Relaxed structures from a DFT study of interstitial N at the 1/2⟨110⟩ 60° dislocation in Cu (Fm-3m)

They can include metastable forms and reference structures, such as a clean host or a free molecule. Learned potentials proposed many of the starting structures, and made any amorphous part.

The defect in the dipole's cell (Cu630N), relaxed in PBEsol with the first 417 atoms held:
631
Lattice="38.3183 0 -0.6299 1.134 24.7042 0.6525 0 0 7.559" pbc="T T T"
Cu 18.339 0.992 -0.262
Cu 37.302 9.267 -0.253
Cu 19.851 2.97 -0.183
Cu 25.798 4.902 -0.086
Cu 21.376 4.965 -0.121
Cu 16.905 5.121 -0.135
Cu 22.924 6.986 -0.073
Cu 27.272 6.958 -0.053
Cu 31.613 7.018 -0.056
Cu 18.603 7.118 -0.092
Cu 35.933 7.139 -0.117
Cu 36.321 1.027 0.007
Cu 33.232 2.956 -0.027
Cu 37.722 3.107 0.033
Cu 30.205 4.933 -0.049
Cu 34.618 5.036 -0.019
Cu 24.434 9.028 -0.037
Cu 20.152 9.137 -0.045
Cu 21.645 11.161 -0.004
Cu 1.882 7.311 0.271
Cu 2.519 1.179 0.718
Cu 0.779 5.183 0.729
Cu 39.147 21.733 0.676
Cu 3.948 3.23 0.837
Cu 7.054 1.239 0.867
Cu 20.588 0.906 1.011
Cu 16.083 1.089 0.986
Cu 11.574 1.232 0.953
Cu 8.514 3.272 1.002
Cu 5.376 5.264 1.049
Cu 36.582 11.314 0.997
Cu 22.087 2.905 1.091
Cu 17.604 3.058 1.067
Cu 13.071 3.241 1.051
Cu 19.151 5.034 1.129
Cu 14.624 5.216 1.125
Cu 9.965 5.306 1.124
Cu 38.073 7.225 1.056
Cu 35.164 9.186 1.094
Cu 23.59 4.921 1.154
Cu 28.002 4.907 1.194
Cu 32.408 4.977 1.225
Cu 20.756 7.04 1.176
Cu 25.098 6.959 1.198
Cu 29.444 6.98 1.209
Cu 33.777 7.071 1.185
Cu 16.478 7.215 1.163
Cu 8.213 7.37 1.197
Cu 12.332 7.409 1.169
Cu 22.288 9.067 1.22
Cu 18.027 9.23 1.212
Cu 13.807 9.441 1.219
Cu 9.595 9.493 1.25
Cu 35.471 3.026 1.258
Cu 36.843 5.107 1.274
Cu 5.38 9.435 1.33
Cu 19.519 11.247 1.256
Cu 6.79 11.538 1.327
Cu 15.279 11.455 1.26
Cu 11.032 11.574 1.276
Cu 16.753 13.47 1.3
Cu 8.23 13.638 1.325
Cu 12.496 13.624 1.302
Cu 18.243 15.485 1.344
Cu 9.696 15.72 1.333
Cu 13.987 15.659 1.337
Cu 6.839 17.767 1.347
Cu 3.883 19.775 1.335
Cu 2.234 23.81 1.326
Cu 4.005 7.338 1.35
Cu 2.533 11.462 1.442
Cu 3.964 13.57 1.393
Cu 1.111 15.571 1.445
Cu 5.401 15.675 1.358
Cu 2.503 17.683 1.365
Cu 15.524 17.684 1.382
Cu 11.186 17.778 1.36
Cu 17.148 19.687 1.429
Cu 8.288 19.837 1.367
Cu 12.703 19.811 1.406
Cu 5.296 21.849 1.355
Cu 9.753 21.882 1.421
Cu 6.732 23.905 1.412
Cu 1.119 9.351 1.524
Cu 18.7 21.659 1.49
Cu 14.21 21.822 1.469
Cu 15.713 23.815 1.548
Cu 11.227 23.913 1.505
Cu 20.22 23.628 1.573
Cu 0.26 1.11 1.93
Cu 38.3 23.733 1.927
Cu 1.669 3.186 1.986
Cu 4.785 1.219 2.052
Cu 9.318 1.248 2.18
Cu 13.827 1.177 2.232
Cu 6.231 3.251 2.2
Cu 3.078 5.236 2.17
Cu 38.716 11.397 2.162
Cu 18.339 0.992 2.257
Cu 19.851 2.97 2.336
Cu 15.343 3.156 2.32
Cu 10.794 3.279 2.294
Cu 37.302 9.267 2.267
Cu 25.798 4.902 2.434
Cu 21.376 4.965 2.399
Cu 16.905 5.121 2.384
Cu 7.662 5.286 2.365
Cu 12.299 5.29 2.387
Cu 22.924 6.986 2.447
Cu 18.603 7.118 2.427
Cu 35.933 7.139 2.403
Cu 14.389 7.326 2.424
Cu 10.282 7.41 2.438
Cu 36.321 1.027 2.526
Cu 33.232 2.956 2.492
Cu 30.205 4.933 2.47
Cu 34.618 5.036 2.501
Cu 27.272 6.958 2.466
Cu 31.613 7.018 2.463
Cu 6.117 7.343 2.503
Cu 24.434 9.028 2.483
Cu 20.152 9.137 2.475
Cu 15.915 9.339 2.473
Cu 7.49 9.461 2.54
Cu 11.7 9.499 2.49
Cu 21.645 11.161 2.515
Cu 17.398 11.351 2.517
Cu 13.156 11.537 2.525
Cu 37.722 3.107 2.552
Cu 4.665 11.505 2.634
Cu 8.911 11.566 2.556
Cu 18.872 13.364 2.558
Cu 6.098 13.609 2.611
Cu 10.362 13.648 2.569
Cu 14.627 13.561 2.56
Cu 16.121 15.583 2.602
Cu 7.548 15.706 2.6
Cu 11.843 15.705 2.593
Cu 4.669 17.732 2.61
Cu 13.359 17.744 2.632
Cu 9.011 17.784 2.611
Cu 1.675 19.72 2.579
Cu 6.086 19.815 2.609
Cu 10.493 19.836 2.647
Cu 3.066 21.799 2.589
Cu 7.524 21.876 2.647
Cu 4.482 23.87 2.623
Cu 3.256 9.406 2.669
Cu 1.828 13.517 2.715
Cu 3.254 15.63 2.651
Cu 17.672 17.601 2.65
Cu 19.401 19.596 2.692
Cu 14.919 19.76 2.68
Cu 16.449 21.751 2.742
Cu 11.98 21.866 2.709
Cu 8.982 23.918 2.724
Cu 1.882 7.311 2.79
Cu 17.964 23.725 2.821
Cu 13.468 23.881 2.791
Cu 2.519 1.179 3.238
Cu 0.779 5.183 3.249
Cu 39.147 21.733 3.195
Cu 7.054 1.239 3.387
Cu 3.948 3.23 3.357
Cu 20.588 0.906 3.531
Cu 16.083 1.089 3.505
Cu 11.574 1.232 3.472
Cu 8.514 3.272 3.521
Cu 36.582 11.314 3.517
Cu 22.087 2.905 3.61
Cu 17.604 3.058 3.587
Cu 13.071 3.241 3.571
Cu 19.151 5.034 3.649
Cu 14.624 5.216 3.644
Cu 5.376 5.264 3.569
Cu 9.965 5.306 3.644
Cu 38.073 7.225 3.576
Cu 35.164 9.186 3.614
Cu 23.59 4.921 3.674
Cu 28.002 4.907 3.713
Cu 32.408 4.977 3.744
Cu 20.756 7.04 3.696
Cu 25.098 6.959 3.718
Cu 29.444 6.98 3.729
Cu 33.777 7.071 3.705
Cu 16.478 7.215 3.683
Cu 8.213 7.37 3.717
Cu 12.332 7.409 3.689
Cu 22.288 9.067 3.739
Cu 18.027 9.23 3.732
Cu 13.807 9.441 3.739
Cu 35.471 3.026 3.777
Cu 36.843 5.107 3.793
Cu 5.38 9.435 3.849
Cu 9.595 9.493 3.769
Cu 19.519 11.247 3.776
Cu 6.79 11.538 3.847
Cu 15.279 11.455 3.779
Cu 11.032 11.574 3.796
Cu 16.753 13.47 3.819
Cu 8.23 13.638 3.844
Cu 12.496 13.624 3.822
Cu 2.234 23.81 3.846
Cu 4.005 7.338 3.87
Cu 3.964 13.57 3.913
Cu 18.243 15.485 3.864
Cu 5.401 15.675 3.878
Cu 9.696 15.72 3.853
Cu 13.987 15.659 3.857
Cu 2.503 17.683 3.885
Cu 15.524 17.684 3.902
Cu 6.839 17.767 3.866
Cu 11.186 17.778 3.88
Cu 17.148 19.687 3.948
Cu 3.883 19.775 3.854
Cu 8.288 19.837 3.887
Cu 12.703 19.811 3.925
Cu 5.296 21.849 3.875
Cu 9.753 21.882 3.941
Cu 6.732 23.905 3.932
Cu 1.119 9.351 4.043
Cu 2.533 11.462 3.961
Cu 1.111 15.571 3.965
Cu 18.7 21.659 4.01
Cu 14.21 21.822 3.989
Cu 11.227 23.913 4.024
Cu 20.22 23.628 4.093
Cu 15.713 23.815 4.068
Cu 0.26 1.11 4.449
Cu 38.3 23.733 4.447
Cu 1.669 3.186 4.505
Cu 4.785 1.219 4.571
Cu 9.318 1.248 4.7
Cu 6.231 3.251 4.719
Cu 3.078 5.236 4.69
Cu 38.716 11.397 4.681
Cu 18.339 0.992 4.777
Cu 13.827 1.177 4.751
Cu 15.343 3.156 4.84
Cu 10.794 3.279 4.814
Cu 37.302 9.267 4.786
Cu 19.851 2.97 4.856
Cu 21.376 4.965 4.919
Cu 16.905 5.121 4.904
Cu 7.662 5.286 4.885
Cu 12.299 5.29 4.907
Cu 18.603 7.118 4.947
Cu 35.933 7.139 4.922
Cu 14.389 7.326 4.943
Cu 36.321 1.027 5.046
Cu 33.232 2.956 5.012
Cu 25.798 4.902 4.953
Cu 30.205 4.933 4.99
Cu 34.618 5.036 5.02
Cu 22.924 6.986 4.966
Cu 27.272 6.958 4.986
Cu 31.613 7.018 4.983
Cu 6.117 7.343 5.022
Cu 10.282 7.41 4.958
Cu 24.434 9.028 5.003
Cu 20.152 9.137 4.994
Cu 15.915 9.339 4.992
Cu 11.7 9.499 5.01
Cu 21.645 11.161 5.035
Cu 17.398 11.351 5.037
Cu 13.156 11.537 5.045
Cu 37.722 3.107 5.072
Cu 7.49 9.461 5.06
Cu 8.911 11.566 5.076
Cu 18.872 13.364 5.078
Cu 6.098 13.609 5.131
Cu 10.362 13.648 5.089
Cu 14.627 13.561 5.08
Cu 16.121 15.583 5.122
Cu 7.548 15.706 5.12
Cu 11.843 15.705 5.113
Cu 4.669 17.732 5.129
Cu 9.011 17.784 5.13
Cu 1.675 19.72 5.099
Cu 6.086 19.815 5.129
Cu 3.066 21.799 5.109
Cu 4.482 23.87 5.142
Cu 3.256 9.406 5.188
Cu 4.665 11.505 5.153
Cu 1.828 13.517 5.234
Cu 3.254 15.63 5.17
Cu 17.672 17.601 5.17
Cu 13.359 17.744 5.151
Cu 19.401 19.596 5.211
Cu 10.493 19.836 5.167
Cu 14.919 19.76 5.199
Cu 7.524 21.876 5.167
Cu 11.98 21.866 5.229
Cu 8.982 23.918 5.244
Cu 1.882 7.311 5.31
Cu 16.449 21.751 5.262
Cu 17.964 23.725 5.341
Cu 13.468 23.881 5.311
Cu 39.147 21.733 5.715
Cu 2.519 1.179 5.758
Cu 0.779 5.183 5.768
Cu 7.054 1.239 5.907
Cu 3.948 3.23 5.877
Cu 16.083 1.089 6.025
Cu 11.574 1.232 5.992
Cu 8.514 3.272 6.041
Cu 36.582 11.314 6.036
Cu 20.588 0.906 6.05
Cu 22.087 2.905 6.13
Cu 17.604 3.058 6.107
Cu 13.071 3.241 6.09
Cu 5.376 5.264 6.088
Cu 38.073 7.225 6.096
Cu 35.164 9.186 6.133
Cu 23.59 4.921 6.194
Cu 28.002 4.907 6.233
Cu 19.151 5.034 6.168
Cu 14.624 5.216 6.164
Cu 9.965 5.306 6.164
Cu 20.756 7.04 6.215
Cu 25.098 6.959 6.237
Cu 29.444 6.98 6.249
Cu 33.777 7.071 6.224
Cu 16.478 7.215 6.202
Cu 8.213 7.37 6.236
Cu 12.332 7.409 6.209
Cu 35.471 3.026 6.297
Cu 32.408 4.977 6.264
Cu 36.843 5.107 6.313
Cu 22.288 9.067 6.259
Cu 18.027 9.23 6.251
Cu 13.807 9.441 6.258
Cu 9.595 9.493 6.289
Cu 19.519 11.247 6.296
Cu 15.279 11.455 6.299
Cu 11.032 11.574 6.316
Cu 16.753 13.47 6.339
Cu 12.496 13.624 6.342
Cu 4.005 7.338 6.389
Cu 5.38 9.435 6.369
Cu 6.79 11.538 6.367
Cu 3.964 13.57 6.433
Cu 8.23 13.638 6.364
Cu 18.243 15.485 6.384
Cu 5.401 15.675 6.397
Cu 9.696 15.72 6.373
Cu 13.987 15.659 6.377
Cu 2.503 17.683 6.404
Cu 15.524 17.684 6.422
Cu 6.839 17.767 6.386
Cu 11.186 17.778 6.4
Cu 3.883 19.775 6.374
Cu 8.288 19.837 6.406
Cu 12.703 19.811 6.445
Cu 5.296 21.849 6.395
Cu 2.234 23.81 6.365
Cu 2.533 11.462 6.481
Cu 1.111 15.571 6.484
Cu 17.148 19.687 6.468
Cu 18.7 21.659 6.53
Cu 14.21 21.822 6.509
Cu 9.753 21.882 6.461
Cu 6.732 23.905 6.452
Cu 11.227 23.913 6.544
Cu 1.119 9.351 6.563
Cu 20.22 23.628 6.614
Cu 15.713 23.815 6.588
Cu 0.26 1.11 6.969
Cu 1.669 3.186 7.025
Cu 38.3 23.733 6.966
Cu 4.785 1.219 7.091
Cu 9.318 1.248 7.22
Cu 6.231 3.251 7.239
Cu 3.078 5.236 7.209
Cu 38.716 11.397 7.201
Cu 13.827 1.177 7.271
Cu 10.794 3.279 7.334
Cu 15.343 3.156 7.359
Cu 7.662 5.286 7.405
Cu 12.299 5.29 7.426
Cu 6.117 7.343 7.542
Cu 14.389 7.326 7.463
Cu 10.282 7.41 7.478
Cu 15.915 9.339 7.512
Cu 11.7 9.499 7.53
Cu 7.49 9.461 7.58
Cu 17.398 11.351 7.556
Cu 13.156 11.537 7.565
Cu 8.911 11.566 7.595
Cu 18.872 13.364 7.599
Cu 10.362 13.648 7.61
Cu 14.627 13.561 7.599
Cu 16.121 15.583 7.641
Cu 7.548 15.706 7.64
Cu 11.843 15.705 7.633
Cu 4.669 17.732 7.649
Cu 1.675 19.72 7.619
Cu 6.086 19.815 7.648
Cu 3.066 21.799 7.628
Cu 3.256 9.406 7.708
Cu 4.665 11.505 7.673
Cu 6.098 13.609 7.651
Cu 3.254 15.63 7.69
Cu 17.672 17.601 7.689
Cu 13.359 17.744 7.671
Cu 9.011 17.784 7.651
Cu 19.401 19.596 7.732
Cu 10.493 19.836 7.686
Cu 14.919 19.76 7.72
Cu 7.524 21.876 7.688
Cu 11.98 21.866 7.75
Cu 4.482 23.87 7.662
Cu 1.828 13.517 7.754
Cu 16.449 21.751 7.781
Cu 8.982 23.918 7.763
Cu 13.468 23.881 7.83
Cu 17.964 23.725 7.86
Cu 22.828 0.855 -0.233
Cu 34.449 11.235 -0.178
Cu 27.319 0.823 -0.142
Cu 24.316 2.874 -0.147
Cu 28.773 2.868 -0.077
Cu 33.024 9.118 -0.105
Cu 30.177 11.123 -0.063
Cu 31.613 13.221 -0.093
Cu 31.821 0.888 -0.05
Cu 28.73 9.034 -0.047
Cu 25.91 11.086 -0.017
Cu 23.111 13.187 0.029
Cu 27.358 13.164 -0.008
Cu 28.777 15.239 0.005
Cu 24.557 15.231 0.061
Cu 25.954 17.33 0.114
Cu 30.189 17.297 0.096
Cu 21.861 17.391 0.13
Cu 23.991 19.442 0.169
Cu 28.588 19.508 0.237
Cu 25.492 21.467 0.261
Cu 22.471 23.551 0.325
Cu 30.099 21.504 0.43
Cu 26.974 23.507 0.383
Cu 33.29 19.523 0.506
Cu 31.531 23.534 0.549
Cu 34.663 21.586 0.612
Cu 36.052 23.659 0.642
Cu 37.782 19.652 0.673
Cu 36.524 17.54 0.843
Cu 38.011 13.446 0.906
Cu 35.161 15.408 0.997
Cu 25.068 0.837 1.058
Cu 26.546 2.858 1.149
Cu 33.746 13.286 1.09
Cu 29.57 0.839 1.171
Cu 34.067 0.949 1.241
Cu 31.001 2.901 1.21
Cu 26.581 9.019 1.222
Cu 30.879 9.067 1.191
Cu 28.043 11.099 1.226
Cu 32.314 11.172 1.15
Cu 29.485 13.188 1.221
Cu 30.907 15.278 1.216
Cu 32.296 17.392 1.161
Cu 23.778 11.106 1.252
Cu 25.238 13.162 1.274
Cu 20.99 13.262 1.296
Cu 26.668 15.245 1.295
Cu 22.455 15.279 1.335
Cu 23.908 17.323 1.383
Cu 28.032 17.359 1.359
Cu 19.784 17.498 1.393
Cu 26.318 19.442 1.427
Cu 21.68 19.504 1.43
Cu 23.221 21.491 1.504
Cu 27.777 21.484 1.549
Cu 30.98 19.482 1.62
Cu 24.719 23.512 1.601
Cu 29.25 23.502 1.732
Cu 32.377 21.518 1.795
Cu 35.545 19.579 1.88
Cu 36.907 21.657 1.912
Cu 33.787 23.579 1.864
Cu 38.666 17.619 2.031
Cu 37.293 15.494 2.154
Cu 34.405 17.446 2.235
Cu 22.83 0.852 2.287
Cu 34.449 11.237 2.342
Cu 35.878 13.363 2.259
Cu 27.32 0.824 2.378
Cu 24.315 2.874 2.374
Cu 28.773 2.867 2.442
Cu 33.024 9.118 2.413
Cu 31.615 13.231 2.43
Cu 33.037 15.329 2.376
Cu 31.818 0.882 2.47
Cu 28.73 9.036 2.472
Cu 25.91 11.09 2.503
Cu 30.179 11.124 2.455
Cu 23.114 13.189 2.548
Cu 27.36 13.173 2.512
Cu 28.781 15.273 2.52
Cu 24.563 15.236 2.579
Cu 20.349 15.374 2.602
Cu 25.956 17.337 2.626
Cu 30.151 17.384 2.554
Cu 21.858 17.39 2.65
Cu 23.998 19.446 2.683
Cu 28.628 19.462 2.691
Cu 25.485 21.476 2.774
Cu 20.959 21.563 2.758
Cu 22.472 23.55 2.846
Cu 30.07 21.481 2.943
Cu 26.972 23.512 2.892
Cu 33.274 19.51 3.018
Cu 34.646 21.575 3.13
Cu 31.521 23.521 3.069
Cu 37.782 19.652 3.19
Cu 36.044 23.653 3.161
Cu 38.011 13.446 3.426
Cu 36.529 17.538 3.364
Cu 35.164 15.406 3.52
Cu 25.07 0.833 3.577
Cu 33.747 13.284 3.613
Cu 29.569 0.838 3.69
Cu 26.545 2.86 3.668
Cu 31 2.901 3.729
Cu 26.582 9.019 3.741
Cu 30.878 9.067 3.711
Cu 28.043 11.1 3.744
Cu 32.315 11.169 3.667
Cu 29.485 13.192 3.733
Cu 30.898 15.29 3.73
Cu 32.277 17.388 3.661
Cu 34.066 0.948 3.76
Cu 23.778 11.107 3.772
Cu 25.238 13.163 3.794
Cu 20.99 13.262 3.815
Cu 26.666 15.247 3.815
Cu 28.029 17.357 3.841
Cu 22.454 15.279 3.852
Cu 23.909 17.325 3.899
Cu 19.784 17.498 3.913
Cu 26.286 19.446 3.935
Cu 21.681 19.503 3.949
Cu 23.223 21.49 4.024
Cu 30.967 19.482 4.089
Cu 27.747 21.511 4.053
Cu 24.721 23.51 4.124
Cu 29.247 23.5 4.249
Cu 32.371 21.508 4.318
Cu 35.554 19.578 4.397
Cu 36.91 21.657 4.429
Cu 33.784 23.576 4.385
Cu 38.668 17.619 4.553
Cu 37.294 15.494 4.675
Cu 34.399 17.447 4.746
Cu 22.829 0.854 4.808
Cu 35.88 13.362 4.78
Cu 27.32 0.824 4.896
Cu 24.316 2.872 4.893
Cu 33.023 9.118 4.933
Cu 34.45 11.234 4.862
Cu 31.614 13.22 4.945
Cu 33.026 15.331 4.891
Cu 31.817 0.884 4.99
Cu 28.773 2.868 4.962
Cu 28.73 9.034 4.991
Cu 25.909 11.087 5.022
Cu 30.178 11.125 4.973
Cu 27.357 13.165 5.031
Cu 28.773 15.245 5.035
Cu 30.174 17.327 5.009
Cu 23.112 13.187 5.067
Cu 24.557 15.232 5.097
Cu 20.351 15.375 5.121
Cu 25.954 17.332 5.141
Cu 28.505 19.533 5.127
Cu 21.861 17.391 5.169
Cu 23.986 19.443 5.204
Cu 25.489 21.47 5.297
Cu 20.958 21.563 5.277
Cu 26.972 23.512 5.421
Cu 22.472 23.55 5.366
Cu 33.309 19.516 5.534
Cu 30.081 21.495 5.457
Cu 34.669 21.587 5.646
Cu 31.523 23.526 5.59
Cu 37.783 19.652 5.711
Cu 36.053 23.659 5.679
Cu 38.012 13.446 5.946
Cu 36.524 17.54 5.882
Cu 35.159 15.408 6.038
Cu 25.069 0.833 6.099
Cu 33.746 13.285 6.131
Cu 29.569 0.842 6.21
Cu 26.545 2.857 6.188
Cu 31.001 2.903 6.249
Cu 30.877 9.069 6.23
Cu 32.315 11.168 6.188
Cu 30.899 15.265 6.244
Cu 32.298 17.369 6.176
Cu 34.071 0.954 6.28
Cu 26.581 9.017 6.261
Cu 23.777 11.106 6.291
Cu 28.042 11.094 6.264
Cu 25.237 13.162 6.314
Cu 29.483 13.179 6.256
Cu 20.99 13.262 6.335
Cu 26.662 15.242 6.336
Cu 22.456 15.28 6.373
Cu 23.911 17.325 6.421
Cu 28 17.307 6.381
Cu 19.786 17.498 6.433
N 29.504 18.538 6.384
Cu 26.268 19.444 6.469
Cu 21.677 19.504 6.47
Cu 23.222 21.49 6.544
Cu 27.757 21.501 6.592
Cu 24.72 23.509 6.644
Cu 31.112 19.529 6.675
Cu 32.414 21.543 6.834
Cu 29.25 23.503 6.769
Cu 35.555 19.582 6.921
Cu 33.801 23.591 6.903
Cu 36.911 21.659 6.951
Cu 38.666 17.619 7.072
Cu 37.292 15.495 7.193
Cu 35.879 13.363 7.298
Cu 34.4 17.454 7.271
Cu 33.025 15.335 7.415
Cu 20.351 15.375 7.641
Cu 20.957 21.563 7.797
